Relaxed structures: I4/mmm TiAl3(001) on R-3m YOF(0001)

5 cells of TiAl3(001) on 6 of YOF(0001), with [100] along [1-210]; the film is strained by +3.1% and −0.8% in the plane and −0.3% along its normal. The learned potential PET-MAD placed the film on the substrate, for up to three pairs of terminations. DFT then relaxed up to 6 Å on each side of the interface, with the rest of the substrate held and the rest of the film rigid, and the same atoms of each slab alone.

The strained slab of I4/mmm TiAl3(001) alone (45 Al and 15 Ti atoms), relaxed in r2SCAN+rVV10:
60
Lattice="3.786 0 0 0 19.6728 0 0 0 24" pbc="T T F"
Al 1.033 1.567 6.69
Al 1.033 5.501 6.69
Al 1.033 9.436 6.69
Al 1.033 13.37 6.69
Al 1.033 17.305 6.69
Ti 2.926 3.534 6.79
Ti 2.926 7.469 6.789
Ti 2.926 11.403 6.79
Ti 2.926 15.338 6.79
Ti 2.926 19.272 6.789
Al 2.926 1.566 8.852
Al 1.033 3.534 8.865
Al 2.926 5.501 8.852
Al 1.033 7.468 8.865
Al 2.926 9.435 8.852
Al 1.033 11.403 8.865
Al 2.926 13.37 8.852
Al 1.033 15.337 8.865
Al 2.926 17.305 8.852
Al 1.033 19.272 8.865
Ti 1.032 1.566 11.02
Al 2.925 3.533 10.971
Ti 1.032 5.5 11.02
Al 2.925 7.468 10.971
Ti 1.032 9.435 11.02
Al 2.925 11.402 10.971
Ti 1.032 13.369 11.02
Al 2.925 15.337 10.971
Ti 1.032 17.304 11.02
Al 2.925 19.271 10.971
Al 2.926 1.565 13.119
Al 1.031 3.534 13.137
Al 2.926 5.5 13.119
Al 1.031 7.468 13.137
Al 2.926 9.434 13.119
Al 1.031 11.403 13.137
Al 2.926 13.369 13.119
Al 1.031 15.337 13.137
Al 2.926 17.303 13.119
Al 1.031 19.272 13.137
Al 1.032 1.566 15.203
Al 1.032 5.5 15.203
Al 1.032 9.435 15.203
Al 1.032 13.37 15.203
Al 1.032 17.304 15.203
Ti 2.926 3.531 15.271
Ti 2.926 7.466 15.271
Ti 2.926 11.4 15.271
Ti 2.926 15.335 15.271
Ti 2.926 19.27 15.271
Al 2.925 1.566 17.292
Al 1.03 3.535 17.294
Al 2.925 5.501 17.292
Al 1.03 7.47 17.294
Al 2.926 9.435 17.292
Al 1.03 11.405 17.294
Al 2.926 13.37 17.292
Al 1.03 15.339 17.294
Al 2.926 17.304 17.292
Al 1.03 19.274 17.294

The interface (45 Al, 36 F, 36 O, 15 Ti and 36 Y atoms), relaxed in r2SCAN+rVV10:
168
Lattice="3.786 0 0 0 19.6728 0 0 0 44.8" pbc="T T F"
F 1.896 1.097 7.211
F 0.003 4.375 7.211
F 1.896 7.654 7.211
F 0.003 10.933 7.211
F 1.896 14.212 7.211
F 0.003 17.491 7.211
Y 0 2.186 8.274
Y 1.893 5.464 8.274
Y 0 8.743 8.274
Y 1.893 12.022 8.274
Y 0 15.301 8.274
Y 1.893 18.579 8.274
O 0.002 0 8.845
O 1.895 3.279 8.845
O 0.002 6.558 8.845
O 1.895 9.836 8.845
O 0.002 13.115 8.845
O 1.895 16.394 8.845
O 0.001 2.186 10.53
O 1.894 5.465 10.53
O 0.001 8.744 10.53
O 1.894 12.023 10.53
O 0.001 15.302 10.53
O 1.894 18.58 10.53
Y 3.785 0.001 11.092
Y 1.892 3.279 11.092
Y 3.785 6.558 11.092
Y 1.892 9.837 11.092
Y 3.785 13.116 11.092
Y 1.892 16.395 11.092
F 1.893 1.093 12.152
F 0 4.372 12.152
F 1.893 7.651 12.152
F 0 10.929 12.152
F 1.893 14.208 12.152
F 0 17.487 12.152
F 0 0 13.508
F 1.893 3.279 13.508
F 0 6.558 13.508
F 1.893 9.836 13.508
F 0 13.115 13.508
F 1.893 16.394 13.508
Y 1.893 1.093 14.554
Y 0 4.372 14.554
Y 1.893 7.651 14.554
Y 0 10.929 14.554
Y 1.893 14.208 14.554
Y 0 17.487 14.554
O 0 2.186 15.11
O 1.893 5.465 15.11
O 0 8.743 15.11
O 1.893 12.022 15.11
O 0 15.301 15.11
O 1.893 18.58 15.11
O 1.893 1.093 16.827
O 0 4.372 16.827
O 1.893 7.651 16.827
O 0 10.929 16.827
O 1.893 14.208 16.827
O 0 17.487 16.827
Y 0 2.186 17.383
Y 1.893 5.465 17.383
Y 0 8.743 17.383
Y 1.893 12.022 17.383
Y 0 15.301 17.383
Y 1.893 18.58 17.383
F 0 0 18.429
F 1.893 3.279 18.429
F 0 6.558 18.429
F 1.893 9.836 18.429
F 0 13.115 18.429
F 1.893 16.394 18.429
F 0 2.199 19.763
F 1.893 5.503 19.825
F 0 8.707 19.825
F 1.893 12.012 19.797
F 0 15.298 19.797
F 1.893 18.577 19.761
Y 0 0.015 20.805
Y 1.893 3.26 20.8
Y 1.893 16.4 20.814
Y 0 6.547 20.906
Y 1.893 9.854 20.856
Y 0 13.108 20.863
O 1.893 1.091 21.344
O 0 4.353 21.384
O 0 10.917 21.398
O 1.893 14.194 21.405
O 0 17.521 21.367
O 1.893 7.658 21.504
O 1.893 3.231 23.043
O 1.893 16.402 23.016
O 0 0.096 23.062
O 1.893 9.949 23.126
O 0 13.082 23.137
O 0 6.421 23.234
Y 1.893 1.054 23.646
Y 0 4.265 23.629
Y 0 17.507 23.605
Y 1.893 7.733 23.74
Y 0 10.941 23.7
Y 1.893 14.281 23.666
F 0 8.735 24.431
F 1.893 18.588 24.446
F 0 15.357 24.509
F 0 2.27 24.889
F 1.893 12.16 25.021
F 1.893 4.673 25.168
Al 1.893 12.23 26.949
Al 0 2.24 26.958
Al 1.893 4.408 27.007
Al 1.893 0.371 27.201
Al 0 6.482 27.193
Al 1.893 8.317 27.181
Al 0 10.192 27.191
Al 3.786 14.262 27.203
Al 1.893 16.149 27.217
Al 0 18.066 27.264
Ti 0 4.332 28.941
Ti 0 12.223 29.043
Al 1.893 2.358 29.146
Ti 0 0.397 29.159
Al 1.893 6.333 29.219
Ti 0 8.31 29.205
Al 1.893 10.262 29.223
Al 1.893 14.183 29.25
Ti 0 16.138 29.213
Al 1.893 18.103 29.29
Al 0 2.381 31.239
Al 1.893 4.344 31.217
Al 1.893 0.415 31.277
Al 0 6.314 31.274
Al 1.893 8.286 31.289
Al 0 10.253 31.286
Al 1.893 12.209 31.256
Al 0 14.17 31.291
Al 1.893 16.14 31.306
Al 0 18.114 31.315
Al 3.785 0.41 33.443
Ti 1.893 2.377 33.379
Al 3.785 4.344 33.443
Ti 1.893 6.311 33.379
Al 3.785 8.279 33.443
Ti 1.893 10.246 33.379
Al 3.785 12.213 33.443
Ti 1.893 14.18 33.379
Al 3.785 16.148 33.443
Ti 1.893 18.115 33.379
Al 1.892 0.41 35.584
Al 3.784 2.375 35.571
Al 1.892 4.345 35.584
Al 3.784 6.31 35.571
Al 1.892 8.279 35.584
Al 3.784 10.244 35.571
Al 1.892 12.214 35.584
Al 3.784 14.179 35.571
Al 1.892 16.148 35.584
Al 3.784 18.113 35.571
Ti 0 0.403 37.614
Ti 0 4.338 37.614
Ti 0 8.272 37.614
Ti 0 12.207 37.614
Ti 0 16.141 37.614
Al 1.893 2.371 37.722
Al 1.893 6.305 37.722
Al 1.893 10.24 37.722
Al 1.893 14.174 37.722
Al 1.893 18.109 37.722

The strained slab of I4/mmm TiAl3(001) alone (45 Al and 15 Ti atoms), relaxed in r2SCAN+rVV10:
60
Lattice="3.786 0 0 0 19.6728 0 0 0 24" pbc="T T F"
Al 1.898 0.787 6.717
Al 0.005 2.754 6.714
Al 1.898 4.722 6.717
Al 0.005 6.689 6.714
Al 1.898 8.656 6.717
Al 0.005 10.623 6.714
Al 1.898 12.591 6.717
Al 0.005 14.558 6.714
Al 1.898 16.525 6.717
Al 0.005 18.492 6.714
Ti 0.004 0.787 8.699
Ti 0.004 4.722 8.699
Ti 0.004 8.656 8.699
Ti 0.004 12.591 8.699
Ti 0.004 16.525 8.699
Al 1.898 2.754 8.808
Al 1.898 6.689 8.808
Al 1.897 10.623 8.808
Al 1.898 14.558 8.808
Al 1.898 18.493 8.808
Al 1.897 0.787 10.848
Al 1.897 4.722 10.848
Al 1.897 8.657 10.848
Al 1.897 12.591 10.848
Al 1.897 16.526 10.848
Al 0.004 2.754 10.856
Al 0.004 6.689 10.856
Al 0.004 10.623 10.856
Al 0.004 14.558 10.856
Al 0.004 18.493 10.856
Al 0.003 0.788 13.017
Ti 1.897 2.755 12.953
Al 0.003 4.722 13.017
Ti 1.897 6.689 12.953
Al 0.003 8.657 13.017
Ti 1.897 10.624 12.953
Al 0.003 12.591 13.017
Ti 1.897 14.558 12.953
Al 0.003 16.526 13.017
Ti 1.897 18.493 12.953
Al 0.001 2.753 15.145
Al 0.001 6.688 15.145
Al 0.001 10.622 15.145
Al 0.001 14.557 15.145
Al 0.001 18.491 15.145
Al 1.896 0.788 15.158
Al 1.896 4.723 15.158
Al 1.896 8.657 15.158
Al 1.896 12.592 15.158
Al 1.896 16.526 15.158
Ti 0.004 0.781 17.188
Ti 0.004 4.716 17.188
Ti 0.004 8.65 17.188
Ti 0.004 12.585 17.188
Ti 0.004 16.519 17.188
Al 1.897 2.749 17.296
Al 1.897 6.683 17.296
Al 1.897 10.618 17.296
Al 1.897 14.552 17.296
Al 1.897 18.487 17.296
